Relaxed structures: amorphous Co55B35Ti10

A learned potential made each cell by melting and quenching, and DFT then relaxed it at 0 K.

A cell of the glass, with its volume free (35 B, 55 Co and 10 Ti atoms), relaxed in r2SCAN:
100
Lattice="9.7571 0 0 0 9.7571 0 0 0 9.7571" pbc="T T T"
B 7.607 2.903 0.017
Co 9.375 4.361 0.05
Co 1.599 5.458 0.07
B 5.466 4.845 0.229
Co 3.835 5.985 0.194
Co 8.769 8.215 0.184
Co 4.632 8.272 0.337
Ti 2.77 0.033 0.361
B 8.494 6.19 0.609
Co 6.4 6.517 0.725
Co 5.108 0.777 0.836
Co 5.822 2.957 0.757
B 0.507 7.042 0.776
Ti 3.434 3.471 0.907
Co 9.13 2.244 1.03
Co 1.688 1.95 1.131
B 8.787 0.065 1.55
Co 2.478 7.493 1.567
B 1.018 3.955 1.703
Co 6.646 8.837 1.728
B 4.439 7.018 1.823
Ti 7.503 4.419 1.928
Co 7.193 1.484 2.134
Co 0.143 5.727 2.141
B 3.485 1.384 2.175
Co 5.07 5.061 2.207
Co 0.353 8.377 2.304
Co 2.635 5.27 2.432
Co 7.934 6.994 2.581
B 5.219 1.568 2.692
B 5.952 6.803 2.692
Co 4.21 9.082 2.714
Co 0.284 1.042 2.831
Co 2.143 3.037 3.228
Co 9.498 3.492 3.326
B 2.244 8.604 3.252
B 6.241 0.223 3.476
B 3.98 2.434 3.526
B 1.164 4.797 3.643
Co 8.175 9.241 3.564
B 3.898 4.186 3.696
Co 5.822 3.26 3.824
Co 2.589 0.804 3.929
B 9.308 7.556 3.918
Ti 3.951 6.635 4.002
B 7.703 4.006 4.147
Co 1.35 6.835 4.075
Co 6.072 8.123 4.201
Ti 8.058 1.782 4.329
Co 6.558 5.64 4.283
B 0.817 2.088 4.411
B 7.756 7.191 4.635
Co 4.921 1.036 4.674
Ti 0.718 9.456 4.852
Ti 9.219 5.385 5.059
Co 2.468 4.805 5.235
Co 2.893 8.449 5.223
B 5.494 6.783 5.743
Co 6.914 0.203 5.795
B 6.02 2.254 5.803
B 3.276 0.56 5.866
Co 9.528 2.947 5.886
Co 2.012 2.131 6.01
Ti 4.926 4.541 5.954
Co 9.063 7.883 5.967
Co 7.267 3.823 6.053
B 6.794 7.955 6.067
B 3.846 6.806 6.316
Co 4.867 8.821 6.283
B 7.709 1.977 6.55
Ti 1.501 6.994 6.591
Co 7.355 6.152 6.693
Co 4.316 2.002 6.832
Co 9.173 0.534 6.855
B 3.028 3.603 6.962
B 8.739 4.568 7.293
Co 1.728 9.723 7.326
B 0.753 1.886 7.537
Co 1.023 4.154 7.624
B 7.345 0.725 7.695
B 3.622 0.38 7.792
Co 3.025 5.51 7.766
Co 7.663 8.525 7.769
B 9.726 8.579 7.916
Co 3.408 8.072 8.016
Ti 5.401 6.689 8.116
Co 6.358 2.377 8.155
Co 8.735 2.672 8.184
Co 9.326 6.356 8.187
Co 5.521 9.751 8.329
Co 2.527 2.166 8.458
Co 4.544 3.874 8.477
Co 7.19 4.749 8.804
B 4.495 1.746 8.881
B 7.547 6.872 8.92
Co 1.434 7.892 9.055
Co 0.306 0.547 9.238
B 0.783 2.701 9.259
B 6.606 8.374 9.483
Co 7.527 0.592 9.672

A cell of the glass, with its volume free (35 B, 55 Co and 10 Ti atoms), relaxed in r2SCAN:
100
Lattice="9.7481 0 0 0 9.7481 0 0 0 9.7481" pbc="T T T"
Ti 1.048 0.939 0.07
Co 2.96 3.193 0.139
B 9.586 8.464 0.234
B 5.866 2.022 0.348
Co 3.647 6.67 0.435
Co 5.374 8.434 0.361
Co 9.643 6.348 0.64
B 4.137 4.715 0.727
Co 5.942 5.985 0.886
B 1.794 6.849 1.136
B 6.959 4.235 1.385
B 7.89 6.026 1.448
Co 8.715 0.098 1.483
B 1.361 2.846 1.5
Co 1.962 4.929 1.607
Ti 3.073 9.04 1.599
B 9.492 2.056 1.718
B 8.613 7.699 1.663
Co 7.351 2.014 1.754
Co 5.198 3.15 1.878
Co 8.872 4.051 1.919
Co 0.77 8.284 1.93
Co 5.342 0.612 1.995
Co 2.973 1.661 1.99
B 4.776 7.396 2.027
B 3.341 3.713 2.347
Co 6.744 8.106 2.298
Co 4.474 5.5 2.586
B 7.164 0.276 2.834
Co 2.713 7.01 2.92
Co 1.072 0.614 3.068
B 7.174 3.511 3.081
Co 7.16 5.647 3.226
Ti 0.239 5.957 3.15
Co 1.033 3.164 3.45
B 5.609 6.889 3.612
Co 4.493 8.637 3.598
B 3.161 0.5 3.748
Ti 8.876 8.539 3.753
Co 6.206 1.851 3.94
Co 3.701 2.472 4.001
Co 2.769 4.812 3.967
Ti 8.705 1.624 4.085
Ti 5.366 4.341 4.437
Co 8.519 4.094 4.576
Co 6.665 9.1 4.597
B 1.873 6.648 4.687
Co 2.273 8.697 4.81
B 8.32 6.149 4.988
Co 3.954 6.639 5.035
B 0.482 9.745 5.143
B 2.142 3.417 5.213
Co 1.817 1.445 5.327
Co 4.39 0.54 5.423
Co 0.876 4.973 5.421
Co 6.328 6.611 5.486
B 5.043 8.262 5.524
B 0.306 3.036 5.573
Co 0.157 7.338 5.618
B 5.435 2.324 5.706
B 6.657 0.908 5.821
B 7.88 7.754 5.789
B 3.199 4.818 6.002
B 7.3 4.82 5.969
Co 8.502 9.572 6.148
Co 7.363 2.694 6.239
Co 3.668 2.865 6.367
Co 2.25 6.537 6.732
Co 5.479 4.279 6.767
Co 3.782 8.38 7.011
Co 6.263 8.947 7.018
Co 1.114 9.215 7.007
Co 9.082 4.048 7.15
B 0.482 5.763 7.134
Co 0.047 1.681 7.179
Co 8.105 6.207 7.178
B 7.554 1.009 7.442
B 8.005 8.136 7.549
Ti 2.94 0.828 7.58
Ti 1.686 3.535 7.587
Co 5.589 1.7 7.683
B 7.125 4.317 7.735
Co 3.708 4.934 8.098
Ti 5.718 6.447 8.136
Co 0.062 7.448 8.156
B 4.048 2.84 8.302
B 3.307 6.978 8.314
B 4.97 9.545 8.324
B 9.557 5.361 8.643
Co 8.898 9.699 8.574
Co 1.741 5.655 9.024
B 3.716 8.628 9.044
Ti 8.067 2.522 9.131
Co 5.623 3.855 9.286
Co 1.837 8.245 9.296
Co 7.851 4.98 9.435
Co 6.729 0.379 9.465
Co 7.638 7.664 9.503
Co 4.178 1.04 9.68
Co 0.421 3.62 9.68

A cell of the glass, with its volume free (35 B, 55 Co and 10 Ti atoms), relaxed in r2SCAN:
100
Lattice="9.7298 0 0 0 9.7298 0 0 0 9.7298" pbc="T T T"
B 9.643 0.998 0.06
Ti 3.975 1.727 0.085
Ti 7.227 7.176 0.209
B 7.954 5.094 0.339
Co 1.612 7.162 0.441
Co 1.543 4.678 0.542
Co 5.946 4.868 0.521
B 7.62 2.054 0.672
Co 1.479 2.16 0.876
B 9.485 7.606 0.905
Ti 4.391 6.782 1.041
Ti 7.743 9.617 1.176
B 3.418 4.402 1.308
Co 0.778 9.381 1.328
Co 5.795 2.632 1.439
B 4.261 9.067 1.563
Co 7.914 3.739 1.691
Co 9.363 5.743 1.713
B 2.675 8.229 1.752
Co 9.08 1.663 1.98
B 0.244 3.675 2.007
Co 2.705 0.485 2.21
Co 3.511 2.694 2.448
B 1.987 4.051 2.408
Co 6.084 8.14 2.385
Co 6.949 5.892 2.491
Co 2.69 5.958 2.548
Co 8.578 7.883 2.639
Co 5.296 0.577 2.713
Co 4.842 4.649 2.68
B 7.1 1.878 2.781
Co 1.179 7.679 3.014
Co 1.251 2.378 3.219
B 4.994 6.579 3.235
B 5.292 2.448 3.364
Co 3.83 8.217 3.416
B 8.631 6.027 3.61
Co 0.514 0.22 3.712
Co 7.685 0.129 3.75
Co 6.729 3.733 3.789
Co 0.655 5.021 3.937
B 3.718 5.469 4.232
Ti 8.779 2.828 4.257
B 2.525 3.171 4.336
B 5.776 9.061 4.364
Ti 3.279 0.94 4.455
B 2.083 6.476 4.478
Co 7.156 7.396 4.46
Co 5.689 5.596 4.773
Co 4.446 3.454 4.859
Co 5.962 1.385 5.019
Ti 9.401 8.025 5.125
Co 2.06 8.555 5.144
Co 8.263 5.281 5.462
Co 2.497 4.652 5.623
B 5.519 7.591 5.61
Co 9.054 0.828 5.666
Co 1.137 2.447 5.735
Co 3.6 6.913 5.682
B 0.32 4.309 5.877
B 1.285 0.41 5.978
B 3.012 2.676 5.998
Co 4.487 9.201 6.047
Co 7.067 9.201 6.164
B 4.474 1.8 6.272
B 6.746 6.422 6.298
Ti 6.369 3.562 6.361
Co 0.915 6.26 6.396
B 7.397 1.52 6.468
Co 8.706 3.082 6.926
Co 4.859 5.49 6.987
B 2.82 5.817 7.207
Co 8.397 7.282 7.228
B 8.842 9.292 7.206
Co 2.924 0.927 7.346
B 9.19 5.07 7.277
Ti 1.591 8.357 7.601
Co 5.632 0.987 7.674
Co 3.902 3.176 7.658
Co 5.889 7.685 7.661
Co 0.5 1.148 7.769
Co 1.366 4.189 7.765
Co 7.251 5.315 8.021
B 4.227 9.18 8.081
B 7.345 8.894 8.345
Co 8.008 1.099 8.442
B 5.373 4.295 8.446
Co 3.669 7.222 8.357
B 2.057 2.505 8.588
B 1.819 6.022 8.582
B 5.362 6.089 8.797
Co 6.759 3.051 8.89
Co 9.534 6.077 8.957
Co 3.571 4.952 9.112
Co 9.291 8.798 9.058
B 1.777 0.787 9.205
Ti 9.36 3.362 9.349
B 6.266 1.249 9.653
Co 3.019 9.112 9.68
Co 5.512 9.123 9.704

A cell of the glass, with its volume free (35 B, 55 Co and 10 Ti atoms), relaxed in r2SCAN:
100
Lattice="9.7734 0 0 0 9.7734 0 0 0 9.7734" pbc="T T T"
Co 0.664 4.017 0.041
Co 9.044 6.202 0.123
Co 3.997 6.073 0.423
Ti 6.789 9.556 0.418
B 0.008 8.187 0.569
B 6.62 2.136 0.684
Co 8.757 2.184 0.713
Co 5.103 3.532 0.988
B 0.631 0.88 1.225
B 3.746 2.042 1.317
B 3.151 7.733 1.259
Co 3.743 9.676 1.348
Co 6.43 5.467 1.481
Co 2.637 4.471 1.663
Co 5.257 7.768 1.775
Co 1.892 2.146 1.86
Ti 1.145 6.347 1.895
Co 1.555 8.875 1.903
Co 8.977 9.533 1.931
Co 8.777 4.76 2.024
B 7.545 1.237 2.055
B 0.743 3.811 2.102
Co 5.434 1.472 2.248
B 4.479 4.997 2.211
Ti 7.886 7.359 2.204
Co 7.194 3.158 2.417
B 3.518 6.38 2.388
B 4.924 9.415 2.872
Co 9.407 2.172 2.953
B 0.819 0.576 3.077
Co 6.852 9.469 3.134
Co 3.901 3.196 3.249
B 5.693 4.164 3.168
B 0.137 8.27 3.342
B 1.932 3.544 3.427
Ti 3.176 0.949 3.619
Co 3.421 8.027 3.551
Co 5.203 6.171 3.657
B 5.595 8.041 3.776
B 7.692 1.499 3.869
Co 9.141 6.438 3.935
Co 0.243 4.325 4.049
Co 2.618 5.535 4.018
B 1.308 7.172 4.124
Co 7.332 4.814 4.241
Co 8.908 9.767 4.381
Co 6.072 2.432 4.542
B 8.271 3.073 4.496
Co 1.502 9.219 4.605
Co 5.027 9.638 4.892
B 6.924 0.317 5.149
Co 7.095 7.911 5.085
Ti 0.677 1.924 5.166
B 4.125 2.47 5.198
Co 4.9 4.375 5.166
Co 2.442 3.521 5.388
B 6.196 5.915 5.501
B 3.244 8.914 5.537
B 7.972 6.089 5.68
Co 9.611 7.766 5.704
Co 2.216 7.132 5.843
Co 4.621 7.341 5.815
B 3.302 5.409 5.975
Co 3.001 1.064 6.088
Co 8.006 1.67 6.108
Co 9.232 3.933 6.121
B 8.25 9.303 6.213
B 4.965 5.478 6.829
Co 0.33 0.129 6.853
Ti 5.383 1.503 6.893
Ti 6.967 4.042 6.876
Co 6.551 6.755 7.243
Co 4.015 3.516 7.272
Co 9.108 6.069 7.251
Co 6.531 9.174 7.28
Ti 1.404 4.939 7.446
B 1.029 7.429 7.426
Co 2.674 8.834 7.486
B 8.294 0.46 7.723
Co 1.706 2.336 7.673
Co 3.393 6.262 7.863
B 3.392 0.988 8.017
Co 9.231 2.527 8.085
Ti 8.594 8.028 8.289
B 8.956 4.504 8.418
Co 7.095 1.726 8.565
B 7.551 5.699 8.588
B 1.012 8.88 8.563
Co 5.459 5.094 8.735
B 5.623 3.102 8.755
Ti 4.399 8.47 8.933
Co 9.45 0.295 9.317
Co 4.755 1.371 9.427
Co 3.045 3.282 9.387
Co 1.762 7.293 9.442
Co 2.215 0.553 9.505
B 0.884 2.05 9.599
B 2.232 5.278 9.607
Co 6.571 7.198 9.613
Co 7.467 3.981 9.691
